Relaxed crystal structures

Sc3AsSe2 (Immm), relaxed in r2SCAN:
{"group": "Immm", "cell": {"a": 3.866, "b": 5.447, "c": 11.658}, "sites": [["Sc", "2a", 0, 0, 0], ["Sc", "4i", 0, 0, 0.3431], ["As", "2d", 0.5, 0, 0.5], ["Se", "4j", 0.5, 0, 0.1691]]}

CsSc9Se12 (P31m), relaxed in r2SCAN:
{"group": "P31m", "cell": {"a": 6.696, "c": 15.269}, "sites": [["Cs", "1a", 0, 0, 0.0023], ["Se", "3c", 0.3343, 0, 0.1928], ["Sc", "3c", 0.667, 0, 0.2845], ["Se", "1a", 0, 0, 0.396], ["Se", "2b", "1/3", "2/3", 0.3959], ["Sc", "3c", 0.3332, 0, 0.5001], ["Se", "3c", 0.6658, 0, 0.6044], ["Sc", "1a", 0, 0, 0.7143], ["Sc", "2b", "1/3", "2/3", 0.7168], ["Se", "3c", 0.3327, 0, 0.8076]]}

CsSc9Se12 (P31m), relaxed in PBEsol:
{"group": "P31m", "cell": {"a": 6.601, "c": 15.041}, "sites": [["Cs", "1a", 0, 0, 0.0029], ["Se", "3c", 0.3347, 0, 0.1906], ["Sc", "3c", 0.6672, 0, 0.2848], ["Se", "1a", 0, 0, 0.3956], ["Se", "2b", "1/3", "2/3", 0.3955], ["Sc", "3c", 0.3332, 0, 0.5005], ["Se", "3c", 0.6658, 0, 0.6054], ["Sc", "1a", 0, 0, 0.7148], ["Sc", "2b", "1/3", "2/3", 0.717], ["Se", "3c", 0.3329, 0, 0.8104]]}

CsSc12Se15 (P-62m), relaxed in r2SCAN:
{"group": "P-62m", "cell": {"a": 6.671, "c": 18.531}, "sites": [["Cs", "1a", 0, 0, 0], ["Se", "6i", 0.3344, 0, 0.1574], ["Sc", "6i", 0.6671, 0, 0.2333], ["Se", "2e", 0, 0, 0.3258], ["Se", "4h", "1/3", "2/3", 0.3257], ["Sc", "6i", 0.3334, 0, 0.4119], ["Se", "3g", 0.6667, 0, 0.5]]}

KSc11Se16 (R-3m), relaxed in r2SCAN:
{"group": "R-3m", "cell": {"a": 7.728, "c": 43.202}, "sites": [["K", "3a", 0, 0, 0], ["Se", "6c", 0, 0, 0.3915], ["Se", "18h", 0.8346, 0.1654, 0.0586], ["Sc", "6c", 0, 0, 0.2432], ["Sc", "18h", 0.169, 0.831, 0.0906], ["Se", "6c", 0, 0, 0.1303], ["Se", "18h", 0.5019, 0.4981, 0.1302], ["Sc", "9d", 0.5, 0, 0.5]]}

KSc30Se45 (C2/m), relaxed in r2SCAN:
{"group": "C2/m", "cell": {"a": 20.043, "b": 11.643, "c": 17.528, "beta": 97.19}, "sites": [["K", "2a", 0, 0, 0], ["Se", "4i", 0.2382, 0, 0.1432], ["Se", "4i", 0.5721, 0, 0.143], ["Se", "4i", 0.9053, 0, 0.1439], ["Se", "8j", 0.2383, 0.3341, 0.141], ["Se", "8j", 0.5719, 0.3339, 0.1422], ["Se", "8j", 0.9054, 0.3332, 0.1411], ["Sc", "4i", 0.1366, 0, 0.2217], ["Sc", "4i", 0.4687, 0, 0.2193], ["Sc", "4i", 0.8011, 0, 0.2196], ["Sc", "8j", 0.1363, 0.3337, 0.2193], ["Sc", "8j", 0.4687, 0.3309, 0.2209], ["Sc", "8j", 0.8024, 0.3321, 0.2187], ["Se", "4i", 0.0376, 0, 0.3211], ["Se", "4i", 0.371, 0, 0.3203], ["Se", "4i", 0.7041, 0, 0.3206], ["Se", "8j", 0.0347, 0.3288, 0.3203], ["Se", "8j", 0.3677, 0.3285, 0.3201], ["Se", "8j", 0.7011, 0.3281, 0.3201], ["Sc", "8j", 0.268, 0.3355, 0.4113], ["Sc", "8j", 0.6012, 0.3355, 0.4112], ["Sc", "8j", 0.9345, 0.3359, 0.411], ["Se", "4i", 0.1667, 0, 0.5001], ["Se", "2d", 0, 0.5, 0.5], ["Se", "8j", 0.1667, 0.3259, 0.5001], ["Se", "4h", 0, 0.1746, 0.5]]}

NaSc30Se45 (C2/m), relaxed in r2SCAN:
{"group": "C2/m", "cell": {"a": 20.042, "b": 11.644, "c": 16.453, "beta": 97.71}, "sites": [["Na", "2a", 0, 0, 0], ["Se", "4i", 0.2353, 0, 0.1194], ["Se", "4i", 0.5692, 0, 0.119], ["Se", "4i", 0.9025, 0, 0.1204], ["Se", "8j", 0.2355, 0.3341, 0.1168], ["Se", "8j", 0.5691, 0.3339, 0.1185], ["Se", "8j", 0.9025, 0.3332, 0.1171], ["Sc", "4i", 0.1347, 0, 0.2036], ["Sc", "4i", 0.4664, 0, 0.2004], ["Sc", "4i", 0.7986, 0, 0.2008], ["Sc", "8j", 0.1341, 0.3339, 0.2005], ["Sc", "8j", 0.4664, 0.3305, 0.2026], ["Sc", "8j", 0.8002, 0.3321, 0.1998], ["Se", "4i", 0.0363, 0, 0.3093], ["Se", "4i", 0.3696, 0, 0.3083], ["Se", "4i", 0.7027, 0, 0.3086], ["Se", "8j", 0.0334, 0.3289, 0.3084], ["Se", "8j", 0.3662, 0.3285, 0.3081], ["Se", "8j", 0.6997, 0.328, 0.3081], ["Sc", "8j", 0.2673, 0.3354, 0.4054], ["Sc", "8j", 0.6006, 0.3355, 0.4053], ["Sc", "8j", 0.9338, 0.336, 0.405], ["Se", "4i", 0.1667, 0, 0.5001], ["Se", "2d", 0, 0.5, 0.5], ["Se", "8j", 0.1667, 0.326, 0.5001], ["Se", "4h", 0, 0.1747, 0.5]]}

KSc20Se30 (P2/m), relaxed in r2SCAN:
{"group": "P2/m", "cell": {"a": 6.677, "b": 11.63, "c": 17.576, "beta": 97.11}, "sites": [["K", "1a", 0, 0, 0], ["Se", "2m", 0.7156, 0, 0.1445], ["Se", "2n", 0.2181, 0.5, 0.1435], ["Se", "4o", 0.7173, 0.3332, 0.142], ["Se", "4o", 0.2166, 0.1659, 0.1427], ["Sc", "2m", 0.4072, 0, 0.2229], ["Sc", "2n", 0.9084, 0.5, 0.2201], ["Sc", "4o", 0.4101, 0.3339, 0.2202], ["Sc", "4o", 0.9072, 0.1692, 0.2217], ["Se", "2m", 0.1126, 0, 0.3212], ["Se", "2n", 0.6138, 0.5, 0.3206], ["Se", "4o", 0.105, 0.3291, 0.3205], ["Se", "4o", 0.604, 0.1713, 0.3204], ["Sc", "4o", 0.8045, 0.3356, 0.4117], ["Sc", "4o", 0.3039, 0.1648, 0.4119], ["Se", "1g", 0.5, 0, 0.5], ["Se", "1f", 0, 0.5, 0.5], ["Se", "2l", 0.5, 0.3267, 0.5], ["Se", "2k", 0, 0.1735, 0.5]]}

KSc17Se25 (Cm), relaxed in r2SCAN:
{"group": "Cm", "cell": {"a": 6.676, "b": 19.327, "c": 17.694, "beta": 97.36}, "sites": [["K", "2a", -0.0055, 0, -0.0026], ["Se", "2a", 0.7109, 0, 0.1439], ["Se", "4b", 0.7182, 0.1994, 0.1428], ["Se", "4b", 0.7107, 0.4006, 0.1434], ["Sc", "2a", 0.4041, 0, 0.2241], ["Sc", "4b", 0.4113, 0.1988, 0.2187], ["Sc", "4b", 0.4026, 0.4004, 0.2227], ["Se", "2a", 0.11, 0, 0.3203], ["Se", "4b", 0.1085, 0.2006, 0.3211], ["Se", "4b", 0.1026, 0.3976, 0.32], ["Sc", "4b", 0.8089, 0.1978, 0.4158], ["Sc", "4b", 0.7994, 0.4005, 0.4133], ["Se", "2a", 0.5024, 0, 0.5003], ["Se", "4b", 0.5003, 0.1986, 0.4977], ["Se", "4b", 0.5009, 0.4, 0.5006], ["Sc", "2a", 0.1963, 0, 0.5874], ["Sc", "4b", 0.2029, 0.3939, 0.5909], ["Se", "2a", 0.8913, 0, 0.6765], ["Se", "4b", 0.8887, 0.1979, 0.6812], ["Se", "4b", 0.8964, 0.4025, 0.6784], ["Sc", "2a", 0.5839, 0, 0.7797], ["Sc", "4b", 0.5943, 0.2017, 0.7757], ["Sc", "4b", 0.5902, 0.3959, 0.7784], ["Se", "2a", 0.2776, 0, 0.8554], ["Se", "4b", 0.2872, 0.2003, 0.8559], ["Se", "4b", 0.2825, 0.3998, 0.8565]]}

RbSc21Se30 (C2/m), relaxed in r2SCAN:
{"group": "C2/m", "cell": {"a": 6.673, "b": 19.294, "c": 21.04, "beta": 89.56}, "sites": [["Rb", "2a", 0, 0, 0], ["Se", "4i", 0.6577, 0, 0.1286], ["Se", "8j", 0.6709, 0.1995, 0.1285], ["Se", "8j", 0.6689, 0.4002, 0.1297], ["Sc", "4i", 0.3234, 0, 0.1973], ["Sc", "8j", 0.3376, 0.2012, 0.1925], ["Sc", "8j", 0.3314, 0.4023, 0.1948], ["Se", "4i", -0.0089, 0, 0.2748], ["Se", "8j", -0.0018, 0.2026, 0.2768], ["Se", "8j", 0.0019, 0.3998, 0.2773], ["Sc", "4i", 0.6717, 0, 0.3495], ["Sc", "8j", 0.6677, 0.1992, 0.3503], ["Se", "4i", 0.336, 0, 0.4264], ["Se", "8j", 0.3345, 0.1999, 0.4256], ["Se", "8j", 0.3356, 0.4, 0.4244], ["Sc", "2c", 0, 0, 0.5], ["Sc", "4h", 0, 0.1984, 0.5], ["Sc", "4h", 0, 0.4025, 0.5]]}

KSc17Se25 (P1), relaxed in r2SCAN:
{"group": "P1", "cell": {"a": 6.687, "b": 10.211, "c": 17.626, "alpha": 92.28, "beta": 97.05, "gamma": 71.02}, "sites": [["K", "1a", 0.003, 0.0004, -0.003], ["Se", "1a", 0.7164, 0.0014, 0.143], ["Se", "1a", 0.515, 0.3998, 0.143], ["Se", "1a", 0.3189, 0.8001, 0.1429], ["Se", "1a", 0.1133, 0.2011, 0.1428], ["Se", "1a", 0.9127, 0.5998, 0.1424], ["Sc", "1a", 0.408, 0.0039, 0.2209], ["Sc", "1a", 0.2055, 0.4024, 0.222], ["Sc", "1a", 0.0117, 0.7956, 0.2197], ["Sc", "1a", 0.8033, 0.2036, 0.2223], ["Sc", "1a", 0.6075, 0.5965, 0.2213], ["Se", "1a", 0.1054, -0.0001, 0.3218], ["Se", "1a", 0.9113, 0.4001, 0.3199], ["Se", "1a", 0.7071, 0.8019, 0.321], ["Se", "1a", 0.5069, 0.1966, 0.3204], ["Se", "1a", 0.2999, 0.6045, 0.3199], ["Sc", "1a", 0.7984, 0.0052, 0.416], ["Sc", "1a", 0.4096, 0.7951, 0.4143], ["Sc", "1a", 0.2067, 0.2031, 0.414], ["Sc", "1a", -0.0008, 0.5971, 0.4132], ["Se", "1a", 0.494, -0.0003, 0.4987], ["Se", "1a", 0.2928, 0.4031, 0.5003], ["Se", "1a", 0.0983, 0.8003, 0.501], ["Se", "1a", 0.9077, 0.1972, 0.5007], ["Se", "1a", 0.6987, 0.598, 0.4996], ["Sc", "1a", 0.1919, 0.0026, 0.5942], ["Sc", "1a", 0.9922, 0.4018, 0.5888], ["Sc", "1a", 0.4022, 0.5978, 0.5893], ["Se", "1a", 0.9034, -0.0004, 0.6817], ["Se", "1a", 0.6937, 0.4044, 0.6794], ["Se", "1a", 0.4916, 0.7993, 0.6785], ["Se", "1a", 0.2905, 0.2013, 0.6785], ["Se", "1a", 0.1012, 0.5946, 0.6791], ["Sc", "1a", 0.6031, -0.0002, 0.7749], ["Sc", "1a", 0.3898, 0.4035, 0.7803], ["Sc", "1a", 0.195, 0.8033, 0.7774], ["Sc", "1a", 0.9985, 0.196, 0.7775], ["Sc", "1a", 0.7936, 0.597, 0.7799], ["Se", "1a", 0.2971, -0.0001, 0.8572], ["Se", "1a", 0.0853, 0.399, 0.8574], ["Se", "1a", 0.8856, 0.8002, 0.8557], ["Se", "1a", 0.6857, 0.1996, 0.8557], ["Se", "1a", 0.4854, 0.6011, 0.8575]]}

KSc17Se25 (P1), relaxed in r2SCAN:
{"group": "P1", "cell": {"a": 6.73, "b": 10.224, "c": 15.895, "alpha": 92.32, "beta": 97.72, "gamma": 71.28}, "sites": [["K", "1a", 0.0027, 0.0004, 0.0048], ["Sc", "1a", 0.6005, 0.7882, 0.0073], ["Sc", "1a", 0.3907, 0.2007, 0.0084], ["Sc", "1a", 0.2005, 0.5957, 0], ["Se", "1a", 0.6714, -0.003, 0.111], ["Se", "1a", 0.4995, 0.392, 0.1003], ["Se", "1a", 0.3255, 0.7686, 0.1048], ["Se", "1a", 0.0967, 0.2209, 0.1087], ["Se", "1a", 0.9096, 0.603, 0.1016], ["Sc", "1a", 0.2107, 0.4009, 0.2052], ["Sc", "1a", 0.0065, 0.7971, 0.199], ["Sc", "1a", 0.8017, 0.2061, 0.2006], ["Se", "1a", 0.097, 0.0014, 0.301], ["Se", "1a", 0.9145, 0.3961, 0.3014], ["Se", "1a", 0.7098, 0.8025, 0.3055], ["Se", "1a", 0.5117, 0.2077, 0.3059], ["Se", "1a", 0.2874, 0.6075, 0.3028], ["Sc", "1a", 0.792, 0.0071, 0.4016], ["Sc", "1a", 0.413, 0.7962, 0.3993], ["Sc", "1a", 0.2109, 0.2035, 0.4015], ["Sc", "1a", -0.0055, 0.5986, 0.4], ["Se", "1a", 0.4975, -0.0005, 0.4972], ["Se", "1a", 0.2862, 0.4057, 0.5017], ["Se", "1a", 0.1074, 0.8002, 0.4992], ["Se", "1a", 0.9165, 0.1961, 0.5001], ["Se", "1a", 0.6977, 0.5989, 0.4991], ["Sc", "1a", 0.2029, 0, 0.5981], ["Sc", "1a", -0.0111, 0.4037, 0.5969], ["Sc", "1a", 0.4099, 0.5958, 0.5996], ["Se", "1a", 0.9105, 0, 0.7014], ["Se", "1a", 0.7015, 0.4022, 0.6994], ["Se", "1a", 0.4865, 0.8024, 0.6973], ["Se", "1a", 0.2941, 0.2008, 0.6987], ["Se", "1a", 0.1118, 0.5956, 0.6962], ["Sc", "1a", 0.6159, -0.0102, 0.7929], ["Sc", "1a", 0.3988, 0.4049, 0.7982], ["Sc", "1a", 0.1953, 0.793, 0.7963], ["Sc", "1a", -0.0122, 0.2081, 0.7974], ["Se", "1a", 0.3224, -0.0041, 0.8941], ["Se", "1a", 0.1164, 0.3893, 0.9002], ["Se", "1a", 0.8881, 0.7814, 0.8912], ["Se", "1a", 0.6808, 0.2017, 0.8892], ["Se", "1a", 0.4862, 0.6034, 0.8993]]}
